Relaxed structures from a DFT study of Ag on Sn's site in free-standing monolayer 1T-SnS2

They can include metastable forms and reference structures, such as a clean host or a free molecule. Learned potentials proposed many of the starting structures, and made any amorphous part.

A slab (AgS128Sn63, net moment 1 μB), relaxed in r2SCAN+rVV10:
192
Lattice="29.2413 0 0 -14.6207 25.3237 0 0 0 19" pbc="T T F"
S 12.782 20.023 7.935
S 16.458 20.023 7.933
S 14.62 23.161 7.922
S 5.449 1.073 8.04
S 9.12 1.059 8.028
S 12.788 1.053 8.023
S 16.455 1.053 8.025
S 20.122 1.058 8.034
S 23.792 1.073 8.047
S 10.954 4.216 8.026
S 14.621 4.214 8.019
S 18.288 4.215 8.031
S 9.122 7.377 8.035
S 12.788 7.375 8.013
S 16.455 7.374 8.015
S 20.119 7.376 8.039
S 7.295 10.542 8.039
S 10.955 10.538 8.007
S 14.621 10.536 7.994
S 18.287 10.537 8.008
S 21.946 10.541 8.04
S -5.473 13.712 8.036
S 5.473 13.713 8.037
S 9.125 13.706 8.003
S 12.787 13.7 7.977
S 16.454 13.7 7.977
S 20.116 13.705 8.002
S -7.302 16.879 8.002
S -3.65 16.882 8.03
S 0 16.882 8.042
S 3.65 16.883 8.033
S 7.302 16.88 8.007
S 10.954 16.87 7.971
S 14.62 16.863 7.952
S 18.286 16.869 7.968
S -9.133 20.049 7.979
S 9.132 20.05 7.985
S -5.48 20.052 8.01
S -1.826 20.05 8.027
S 1.827 20.051 8.029
S 5.48 20.053 8.015
S -10.957 23.237 7.976
S -7.315 23.226 8.01
S -3.659 23.217 8.022
S 0.001 23.215 8.026
S 3.66 23.217 8.027
S 7.315 23.227 8.018
S 10.956 23.237 7.982
S 1.737 1.057 8.141
S 27.502 1.057 8.143
S -0.001 4.246 8.132
S 3.615 4.209 8.106
S 7.285 4.219 8.055
S 21.956 4.219 8.062
S 25.625 4.208 8.11
S -1.82 7.39 8.109
S 1.819 7.39 8.107
S 5.462 7.378 8.073
S 23.779 7.377 8.076
S -3.645 10.549 8.074
S 3.645 10.549 8.073
S 0 10.55 8.089
S -1.824 13.714 8.06
S 1.824 13.715 8.06
Sn 14.621 12.655 9.446
Sn 12.793 15.82 9.429
Sn 16.448 15.82 9.428
Sn 10.972 18.988 9.43
Sn 14.621 18.983 9.404
Sn 18.269 18.988 9.425
Sn 16.424 22.15 9.375
Sn -9.157 22.158 9.447
Sn 12.817 22.15 9.378
Ag 0 0 9.5
Sn 3.635 0 9.497
Sn 7.293 0 9.491
Sn 10.956 0 9.489
Sn 14.621 0 9.489
Sn 18.285 0 9.494
Sn 21.948 0 9.499
Sn 25.607 0 9.502
Sn 5.464 3.165 9.54
Sn 9.128 3.164 9.5
Sn 12.79 3.163 9.486
Sn 16.452 3.163 9.489
Sn 20.114 3.164 9.506
Sn 23.777 3.165 9.546
Sn 7.304 6.329 9.521
Sn 10.962 6.327 9.489
Sn 14.621 6.327 9.479
Sn 18.28 6.327 9.493
Sn 21.937 6.329 9.526
Sn -5.481 9.498 9.531
Sn 5.48 9.498 9.529
Sn 9.135 9.493 9.492
Sn 12.792 9.491 9.468
Sn 16.449 9.491 9.469
Sn 20.106 9.493 9.494
Sn -7.31 12.662 9.492
Sn -3.656 12.667 9.525
Sn 0 12.668 9.538
Sn 3.656 12.667 9.525
Sn 7.31 12.662 9.492
Sn 10.965 12.657 9.459
Sn 18.277 12.657 9.459
Sn -5.485 15.831 9.488
Sn -1.829 15.833 9.511
Sn 1.829 15.833 9.512
Sn 5.485 15.831 9.492
Sn 9.14 15.825 9.458
Sn 20.101 15.825 9.455
Sn -7.317 18.995 9.461
Sn -3.659 18.997 9.488
Sn 0 18.997 9.499
Sn 3.659 18.997 9.492
Sn 7.317 18.995 9.467
Sn -5.493 22.16 9.479
Sn -1.831 22.161 9.491
Sn 1.831 22.161 9.493
Sn 5.493 22.16 9.486
Sn 9.156 22.158 9.454
Sn -1.803 3.174 9.624
Sn 1.803 3.174 9.621
Sn -3.648 6.336 9.567
Sn 0 6.341 9.591
Sn 3.648 6.336 9.564
Sn -1.828 9.504 9.561
Sn 1.828 9.504 9.56
S 10.971 8.441 10.949
S 14.62 8.441 10.937
S 9.148 11.61 10.947
S 12.797 11.607 10.923
S 16.444 11.608 10.923
S 20.093 11.612 10.947
S -7.325 14.783 10.944
S 7.324 14.781 10.946
S 10.975 14.773 10.914
S 14.621 14.771 10.899
S 18.267 14.774 10.912
S -9.156 17.945 10.913
S -5.497 17.947 10.944
S 5.496 17.946 10.949
S 9.157 17.944 10.917
S 12.801 17.931 10.886
S 16.441 17.932 10.884
S -11.002 21.114 10.885
S -7.333 21.104 10.927
S 7.333 21.103 10.934
S 11.003 21.114 10.89
S 14.622 21.076 10.867
S -12.881 24.266 10.856
S -9.168 24.251 10.948
S 12.882 24.267 10.859
S 3.666 2.087 11.016
S 7.309 2.097 10.972
S 10.963 2.106 10.956
S 14.62 2.109 10.953
S 18.277 2.107 10.961
S 21.932 2.098 10.98
S 25.576 2.088 11.021
S 5.49 5.275 11.007
S 9.143 5.271 10.97
S 12.794 5.273 10.95
S 16.446 5.273 10.952
S 20.098 5.272 10.975
S 23.752 5.276 11.012
S 7.32 8.444 10.98
S 18.269 8.442 10.951
S 21.921 8.445 10.983
S -3.667 8.457 11.021
S 0 8.463 11.039
S 3.667 8.456 11.019
S -5.495 11.62 10.982
S -1.833 11.626 11.009
S 1.833 11.626 11.009
S 5.495 11.619 10.982
S -3.665 14.787 10.974
S 0 14.789 10.987
S 3.665 14.787 10.976
S -1.833 17.95 10.965
S 1.832 17.949 10.967
S -3.666 21.108 10.951
S -0.001 21.11 10.96
S 3.664 21.108 10.956
S -5.499 24.265 10.952
S -1.833 24.27 10.955
S 1.831 24.27 10.957
S 5.498 24.265 10.958
S 9.169 24.251 10.955
S 0.001 2.164 11.078
S -1.839 5.303 11.063
S 1.84 5.303 11.061

A slab (AgS72Sn35, charge -1), relaxed in rev-vdW-DF2:
108
Lattice="22.0974 0 0 -11.0487 19.1369 0 0 0 19" pbc="T T F"
S 11.049 16.764 7.698
S 11.049 10.568 7.95
S 9.165 13.722 7.868
S 12.932 13.722 7.867
S -5.508 13.812 7.944
S 5.508 13.812 7.945
S -7.338 17.057 7.906
S 7.34 17.057 7.908
S 5.484 1.093 8.046
S 9.195 1.068 8.025
S 12.904 1.068 8.026
S 16.615 1.093 8.047
S 11.049 4.236 8.038
S 9.195 7.404 8.021
S 12.903 7.404 8.021
S -3.672 10.624 8.013
S 0 10.634 8.034
S 3.673 10.625 8.013
S 7.342 10.577 7.976
S 14.756 10.577 7.975
S -1.835 13.83 7.991
S 1.836 13.83 7.991
S -3.679 17.032 7.985
S 0.001 17.024 8.003
S 3.68 17.032 7.986
S 7.334 4.239 8.066
S 14.764 4.239 8.066
S -1.824 7.445 8.095
S 1.825 7.445 8.095
S 5.496 7.41 8.057
S 16.602 7.41 8.057
S 1.724 1.105 8.183
S 20.374 1.106 8.183
S 3.612 4.222 8.159
S 18.486 4.221 8.159
S 0 4.287 8.192
Sn 9.273 15.946 9.242
Sn 12.827 15.946 9.24
Sn 11.049 12.743 9.366
Sn 7.38 12.752 9.415
Sn 14.717 12.752 9.414
Sn -5.563 15.951 9.414
Sn 5.565 15.951 9.416
Ag 0.001 0.001 9.502
Sn 3.629 0 9.499
Sn 7.336 0 9.498
Sn 11.049 0 9.499
Sn 14.763 0 9.5
Sn 18.47 0.001 9.501
Sn 9.195 3.183 9.523
Sn 12.903 3.183 9.523
Sn 7.355 6.368 9.534
Sn 11.049 6.366 9.51
Sn 14.743 6.368 9.534
Sn -5.524 9.569 9.498
Sn -1.844 9.582 9.531
Sn 1.845 9.582 9.531
Sn 5.525 9.569 9.499
Sn 9.205 9.555 9.467
Sn 12.893 9.555 9.466
Sn -3.693 12.769 9.463
Sn 0 12.771 9.487
Sn 3.694 12.77 9.464
Sn -1.853 15.955 9.475
Sn 1.855 15.955 9.475
Sn 5.484 3.187 9.583
Sn 16.613 3.187 9.584
Sn -3.668 6.385 9.584
Sn 0 6.394 9.632
Sn 3.669 6.385 9.584
Sn -1.777 3.192 9.759
Sn 1.777 3.191 9.758
S 11.049 14.849 10.807
S -7.437 14.915 10.839
S 7.438 14.915 10.84
S -9.323 18.031 10.817
S 9.325 18.031 10.819
S -5.553 11.727 10.94
S 5.553 11.727 10.941
S 9.224 11.692 10.903
S 12.874 11.692 10.902
S -3.715 14.898 10.932
S 3.715 14.898 10.933
S 7.369 2.106 11.012
S 11.049 2.113 10.995
S 14.728 2.106 11.013
S 9.213 5.307 11.007
S 12.885 5.307 11.007
S 7.376 8.513 10.985
S 11.049 8.503 10.964
S 14.722 8.513 10.984
S -3.707 8.561 11.022
S 0 8.569 11.048
S 3.707 8.561 11.022
S -1.854 11.733 10.976
S 1.854 11.733 10.976
S 0 14.902 10.96
S -5.564 18.044 10.952
S 5.565 18.044 10.953
S -1.854 18.069 10.972
S 1.855 18.069 10.972
S 3.71 2.081 11.092
S 18.388 2.081 11.093
S 5.541 5.326 11.053
S 16.557 5.326 11.054
S -1.883 5.416 11.131
S 1.884 5.415 11.131
S 0 2.374 11.302

A slab (AgS128Sn63, charge -1), relaxed in r2SCAN+rVV10:
192
Lattice="29.2413 0 0 -14.6207 25.3237 0 0 0 19" pbc="T T F"
S 14.621 22.972 7.724
S 12.754 19.95 7.888
S 16.488 19.95 7.887
S -10.942 23.254 7.929
S 10.942 23.254 7.93
S 9.116 1.059 8.046
S 12.787 1.052 8.045
S 16.455 1.052 8.045
S 20.125 1.059 8.046
S 10.951 4.213 8.049
S 14.621 4.211 8.042
S 18.29 4.213 8.049
S 12.788 7.37 8.039
S 16.454 7.37 8.039
S 7.299 10.54 8.046
S 10.958 10.531 8.031
S 14.621 10.527 8.025
S 18.284 10.531 8.03
S 21.943 10.54 8.045
S -5.477 13.718 8.032
S -1.825 13.727 8.046
S 1.826 13.727 8.047
S 5.478 13.718 8.034
S 9.127 13.695 8.018
S 12.787 13.683 8.003
S 16.454 13.683 8.002
S 20.115 13.695 8.016
S 10.946 16.835 7.977
S 14.621 16.824 7.953
S 18.295 16.835 7.975
S -7.302 16.875 8.006
S -3.651 16.891 8.03
S 0 16.895 8.039
S 3.652 16.891 8.031
S 7.303 16.875 8.009
S -9.123 20.036 7.963
S 9.123 20.036 7.964
S -5.476 20.055 8.014
S -1.826 20.058 8.038
S 1.827 20.058 8.038
S 5.476 20.055 8.016
S -7.311 23.23 8.009
S -3.658 23.22 8.037
S 0 23.218 8.045
S 3.659 23.22 8.038
S 7.311 23.23 8.01
S 5.44 1.085 8.063
S 23.802 1.085 8.063
S 7.275 4.218 8.083
S 21.967 4.217 8.083
S -1.812 7.4 8.125
S 1.812 7.4 8.125
S 5.459 7.377 8.088
S 9.122 7.373 8.056
S 20.12 7.373 8.055
S 23.783 7.376 8.088
S -3.647 10.558 8.064
S 0 10.562 8.079
S 3.648 10.558 8.064
S 1.717 1.101 8.19
S 27.524 1.101 8.191
S 3.586 4.203 8.175
S 25.655 4.203 8.175
S 0 4.262 8.207
Sn 12.86 22.156 9.249
Sn 16.382 22.156 9.249
Sn 12.793 15.815 9.445
Sn 16.449 15.815 9.444
Sn 10.983 18.985 9.413
Sn 14.621 18.978 9.365
Sn 18.259 18.985 9.411
Sn -9.183 22.159 9.42
Sn 9.184 22.159 9.422
Ag 0 0 9.499
Sn 3.597 0 9.499
Sn 7.269 0 9.501
Sn 10.946 0 9.507
Sn 14.621 0 9.51
Sn 18.296 0 9.507
Sn 21.972 0 9.502
Sn 25.645 0 9.499
Sn 9.113 3.161 9.52
Sn 12.785 3.159 9.508
Sn 16.456 3.159 9.508
Sn 20.128 3.161 9.52
Sn 7.294 6.324 9.541
Sn 10.956 6.322 9.512
Sn 14.621 6.321 9.504
Sn 18.285 6.322 9.511
Sn 21.947 6.324 9.54
Sn -5.477 9.501 9.529
Sn 5.478 9.501 9.53
Sn 9.132 9.488 9.509
Sn 12.791 9.485 9.497
Sn 16.451 9.485 9.496
Sn 20.11 9.488 9.508
Sn 14.621 12.649 9.476
Sn -7.31 12.662 9.496
Sn -3.657 12.672 9.511
Sn 0 12.674 9.521
Sn 3.657 12.672 9.513
Sn 7.31 12.662 9.498
Sn 10.964 12.652 9.485
Sn 18.278 12.652 9.483
Sn -5.489 15.835 9.488
Sn -1.83 15.839 9.504
Sn 1.83 15.839 9.504
Sn 5.489 15.835 9.49
Sn 9.144 15.823 9.469
Sn 20.098 15.823 9.466
Sn -7.326 19 9.459
Sn -3.664 19.002 9.494
Sn 0 19.003 9.506
Sn 3.665 19.002 9.495
Sn 7.327 19 9.461
Sn -5.507 22.163 9.486
Sn -1.835 22.164 9.507
Sn 1.836 22.164 9.507
Sn 5.508 22.163 9.488
Sn 5.437 3.165 9.579
Sn 23.804 3.165 9.579
Sn -3.638 6.339 9.59
Sn 0 6.346 9.64
Sn 3.638 6.339 9.59
Sn -1.828 9.509 9.555
Sn 1.828 9.509 9.555
Sn -1.761 3.168 9.752
Sn 1.761 3.168 9.752
S -11.034 21.121 10.826
S 11.035 21.121 10.827
S 14.621 21.063 10.796
S -12.903 24.224 10.808
S 12.904 24.224 10.808
S -7.322 14.783 10.949
S 10.973 14.765 10.934
S 14.621 14.761 10.92
S 18.27 14.765 10.932
S -9.161 17.946 10.91
S -5.501 17.949 10.945
S 5.501 17.949 10.947
S 9.162 17.946 10.912
S 12.808 17.923 10.878
S 16.434 17.923 10.877
S -7.348 21.105 10.919
S 7.349 21.105 10.92
S -9.182 24.239 10.937
S 9.183 24.239 10.937
S 7.308 2.094 10.993
S 10.959 2.105 10.975
S 14.621 2.108 10.973
S 18.282 2.105 10.975
S 21.934 2.094 10.994
S 5.498 5.288 11.037
S 9.143 5.271 10.99
S 12.794 5.269 10.973
S 16.448 5.269 10.972
S 20.099 5.271 10.989
S 23.744 5.288 11.037
S 7.318 8.45 10.991
S 10.969 8.436 10.971
S 14.621 8.433 10.964
S 18.273 8.436 10.97
S -3.676 8.49 11.024
S 0 8.501 11.049
S 3.676 8.49 11.024
S 21.924 8.45 10.99
S -5.494 11.63 10.977
S -1.834 11.642 10.994
S 1.833 11.642 10.995
S 5.494 11.63 10.979
S 9.143 11.607 10.963
S 12.795 11.598 10.951
S 16.447 11.598 10.951
S 20.099 11.607 10.961
S -3.664 14.792 10.966
S 0 14.795 10.975
S 3.664 14.792 10.968
S 7.322 14.783 10.952
S -1.834 17.951 10.966
S 1.834 17.951 10.967
S -3.672 21.109 10.96
S 0 21.111 10.971
S 3.672 21.109 10.961
S -5.508 24.264 10.962
S -1.836 24.271 10.972
S 1.836 24.271 10.973
S 5.508 24.264 10.963
S 3.678 2.069 11.07
S 25.563 2.069 11.07
S -1.867 5.373 11.116
S 1.868 5.373 11.115
S 0 2.35 11.276

A slab (AgS72Sn35, charge -2, net moment 1 μB), relaxed in rev-vdW-DF2:
108
Lattice="22.0974 0 0 -11.0487 19.1369 0 0 0 19" pbc="T T F"
S 11.048 16.771 7.795
S 9.175 13.758 7.944
S 12.922 13.758 7.942
S -7.339 17.031 7.932
S 7.338 17.031 7.935
S 5.514 1.08 8.041
S 9.205 1.068 8.023
S 12.894 1.068 8.024
S 16.584 1.08 8.043
S 11.049 4.244 8.037
S 5.512 7.428 8.041
S 9.201 7.422 8.028
S 12.897 7.422 8.029
S 16.585 7.427 8.041
S -1.831 7.45 8.047
S 1.831 7.451 8.047
S -3.677 10.627 8.003
S 0 10.636 8.012
S 3.677 10.628 8.004
S 7.351 10.595 7.995
S 11.049 10.598 7.989
S 14.746 10.594 7.994
S -5.507 13.812 7.962
S -1.835 13.825 7.987
S 1.836 13.825 7.988
S 5.507 13.812 7.964
S -3.673 17.02 7.986
S 0.001 17.019 7.999
S 3.674 17.021 7.989
S 1.822 1.12 8.092
S 20.274 1.12 8.094
S 3.651 4.246 8.101
S 7.35 4.247 8.053
S 14.748 4.246 8.054
S 18.446 4.246 8.103
S 0 4.284 8.092
Sn 11.049 12.773 9.433
Sn 14.718 12.765 9.449
Sn -5.564 15.959 9.437
Sn 5.564 15.959 9.44
Sn 9.266 15.991 9.359
Sn 12.831 15.991 9.357
Ag 0 0.001 9.503
Sn 3.606 0 9.498
Sn 7.337 0.001 9.495
Sn 11.049 0.001 9.496
Sn 14.761 0.001 9.498
Sn 18.492 0 9.501
Sn 9.195 3.184 9.519
Sn 12.902 3.184 9.52
Sn -3.669 6.373 9.543
Sn 3.669 6.373 9.542
Sn 7.355 6.37 9.527
Sn 11.049 6.373 9.514
Sn 14.742 6.37 9.527
Sn -5.524 9.569 9.495
Sn -1.842 9.569 9.503
Sn 1.843 9.569 9.503
Sn 5.524 9.569 9.496
Sn 9.206 9.569 9.488
Sn 12.891 9.569 9.488
Sn -3.694 12.768 9.464
Sn 0 12.765 9.477
Sn 3.694 12.768 9.466
Sn 7.379 12.765 9.451
Sn -1.854 15.954 9.471
Sn 1.854 15.954 9.473
Sn -1.782 3.148 9.641
Sn 1.782 3.147 9.639
Sn 5.484 3.179 9.554
Sn 16.613 3.179 9.557
Sn 0 6.364 9.562
S -5.536 11.71 10.95
S 9.217 11.686 10.946
S 12.881 11.687 10.945
S -7.396 14.89 10.892
S -3.699 14.891 10.937
S 3.698 14.891 10.94
S 7.396 14.89 10.894
S 11.049 14.853 10.904
S -9.223 18.016 10.908
S 9.224 18.016 10.909
S 7.376 2.118 11.004
S 11.048 2.12 10.993
S 14.721 2.118 11.007
S 5.542 5.326 11.029
S 9.214 5.313 11.003
S 12.884 5.313 11.004
S 16.555 5.327 11.03
S -3.698 8.544 10.996
S 0 8.541 11.003
S 3.698 8.544 10.997
S 7.372 8.51 10.988
S 11.049 8.502 10.979
S 14.726 8.511 10.987
S -1.848 11.716 10.962
S 1.847 11.716 10.963
S 5.536 11.71 10.951
S -0.001 14.894 10.954
S -5.533 18.057 10.952
S -1.844 18.07 10.968
S 1.844 18.07 10.969
S 5.533 18.057 10.955
S 3.712 2.108 11.062
S 18.386 2.108 11.064
S -1.874 5.382 11.052
S 1.875 5.381 11.051
S 0 2.369 11.205

A slab (AgS128Sn63, charge -2, net moment 1 μB), relaxed in r2SCAN+rVV10:
192
Lattice="29.2413 0 0 -14.6207 25.3237 0 0 0 19" pbc="T T F"
S 14.621 22.979 7.809
S 10.938 23.231 7.949
S 10.949 16.838 8.015
S 14.621 16.84 8.007
S 18.292 16.838 8.014
S -7.301 16.867 8.027
S -3.65 16.879 8.04
S 0 16.883 8.046
S 3.65 16.879 8.041
S 7.301 16.867 8.027
S -9.118 20.032 7.983
S -5.471 20.046 8.016
S 5.471 20.046 8.016
S 9.118 20.032 7.982
S 12.76 19.977 7.956
S 16.481 19.977 7.956
S -1.824 20.05 8.033
S 1.824 20.05 8.033
S -10.937 23.231 7.95
S -7.298 23.222 8.011
S -3.651 23.22 8.034
S 0 23.219 8.04
S 3.65 23.22 8.033
S 7.298 23.222 8.01
S 1.823 1.127 8.104
S 5.476 1.079 8.069
S 9.136 1.066 8.059
S 12.792 1.062 8.058
S 16.448 1.062 8.057
S 20.105 1.066 8.056
S 23.765 1.079 8.067
S 27.419 1.127 8.103
S 3.63 4.233 8.144
S 7.296 4.228 8.102
S 10.96 4.224 8.085
S 14.62 4.223 8.081
S 18.281 4.224 8.083
S 21.945 4.228 8.1
S 25.612 4.234 8.142
S 0 4.265 8.131
S -1.82 7.409 8.112
S 1.821 7.409 8.112
S 5.478 7.393 8.11
S 9.132 7.383 8.102
S 12.791 7.38 8.094
S 16.45 7.38 8.093
S 20.11 7.383 8.099
S 23.764 7.393 8.109
S 7.307 10.544 8.09
S 10.962 10.536 8.087
S 14.62 10.533 8.084
S 18.279 10.536 8.085
S 21.934 10.544 8.088
S -3.654 10.559 8.09
S 0 10.564 8.094
S 3.654 10.559 8.09
S -5.479 13.711 8.063
S -1.826 13.719 8.068
S 1.826 13.719 8.068
S 5.479 13.711 8.064
S 9.13 13.693 8.06
S 12.789 13.688 8.055
S 16.451 13.688 8.055
S 20.111 13.694 8.058
Sn 10.982 19 9.449
Sn 14.621 19.01 9.427
Sn 18.26 19 9.449
Sn -9.184 22.17 9.44
Sn 9.184 22.17 9.439
Sn 12.854 22.202 9.353
Sn 16.387 22.202 9.353
Ag 0 0 9.494
Sn 3.573 0 9.5
Sn 7.271 0 9.507
Sn 10.948 0 9.513
Sn 14.621 0 9.515
Sn 18.293 0 9.511
Sn 21.97 0 9.504
Sn 25.669 0 9.498
Sn 9.114 3.159 9.546
Sn 12.786 3.161 9.539
Sn 16.456 3.161 9.538
Sn 20.127 3.159 9.543
Sn -7.31 12.662 9.536
Sn -3.656 12.664 9.539
Sn 0 12.665 9.543
Sn 3.656 12.664 9.54
Sn 7.31 12.662 9.538
Sn 10.965 12.66 9.535
Sn 14.621 12.66 9.531
Sn 18.276 12.66 9.534
Sn -5.488 15.834 9.508
Sn -1.83 15.833 9.516
Sn 1.83 15.833 9.516
Sn 5.488 15.834 9.508
Sn 9.143 15.829 9.499
Sn 12.795 15.832 9.492
Sn 16.447 15.832 9.491
Sn 20.098 15.829 9.499
Sn -7.327 19.004 9.471
Sn -3.664 19.001 9.493
Sn 0 19 9.501
Sn 3.664 19.001 9.494
Sn 7.327 19.004 9.47
Sn -5.507 22.164 9.483
Sn -1.835 22.163 9.499
Sn 1.835 22.163 9.499
Sn 5.507 22.164 9.482
Sn 5.437 3.154 9.575
Sn 23.805 3.154 9.573
Sn -3.639 6.324 9.583
Sn 0 6.313 9.601
Sn 3.639 6.324 9.583
Sn 7.293 6.32 9.573
Sn 10.956 6.324 9.56
Sn 14.621 6.324 9.555
Sn 18.285 6.324 9.558
Sn 21.948 6.32 9.571
Sn -5.477 9.495 9.562
Sn -1.826 9.493 9.566
Sn 1.826 9.492 9.566
Sn 5.477 9.495 9.563
Sn 9.132 9.491 9.561
Sn 12.791 9.491 9.556
Sn 16.451 9.491 9.555
Sn 20.109 9.491 9.559
Sn -1.766 3.121 9.651
Sn 1.766 3.122 9.652
S -9.146 17.941 10.936
S 9.146 17.942 10.936
S 12.801 17.926 10.927
S 16.44 17.926 10.927
S -10.994 21.1 10.874
S -7.329 21.104 10.927
S 7.329 21.105 10.926
S 10.994 21.1 10.873
S 14.62 21.069 10.881
S -12.801 24.202 10.893
S -9.149 24.248 10.939
S 9.149 24.248 10.937
S 12.801 24.202 10.892
S 7.317 2.098 11.007
S 10.967 2.1 10.997
S 14.621 2.102 10.995
S 18.275 2.101 10.995
S 21.924 2.098 11.005
S 5.498 5.283 11.047
S 9.146 5.27 11.026
S 12.796 5.267 11.017
S 16.447 5.267 11.016
S 20.095 5.27 11.024
S 23.743 5.283 11.045
S 7.317 8.449 11.032
S 10.969 8.438 11.025
S 14.621 8.436 11.022
S 18.273 8.438 11.023
S 21.924 8.449 11.03
S -3.67 8.476 11.036
S 0 8.473 11.041
S 3.669 8.476 11.037
S -5.49 11.627 11.012
S -1.831 11.631 11.014
S 1.831 11.631 11.015
S 5.49 11.627 11.013
S 9.141 11.612 11.011
S 12.794 11.605 11.007
S 16.447 11.605 11.006
S 20.1 11.611 11.009
S -7.315 14.784 10.98
S -3.66 14.791 10.986
S 0 14.793 10.99
S 3.66 14.791 10.987
S 7.315 14.785 10.981
S 10.968 14.772 10.976
S 14.621 14.768 10.97
S 18.274 14.772 10.975
S -5.492 17.95 10.954
S 5.492 17.95 10.954
S -1.831 17.951 10.968
S 1.831 17.951 10.968
S -3.664 21.107 10.955
S 0 21.109 10.964
S 3.664 21.108 10.955
S -5.489 24.261 10.964
S -1.83 24.265 10.973
S 1.83 24.265 10.972
S 5.489 24.261 10.962
S 3.68 2.088 11.056
S 25.561 2.088 11.054
S -1.859 5.336 11.066
S 1.859 5.337 11.066
S 0 2.338 11.191
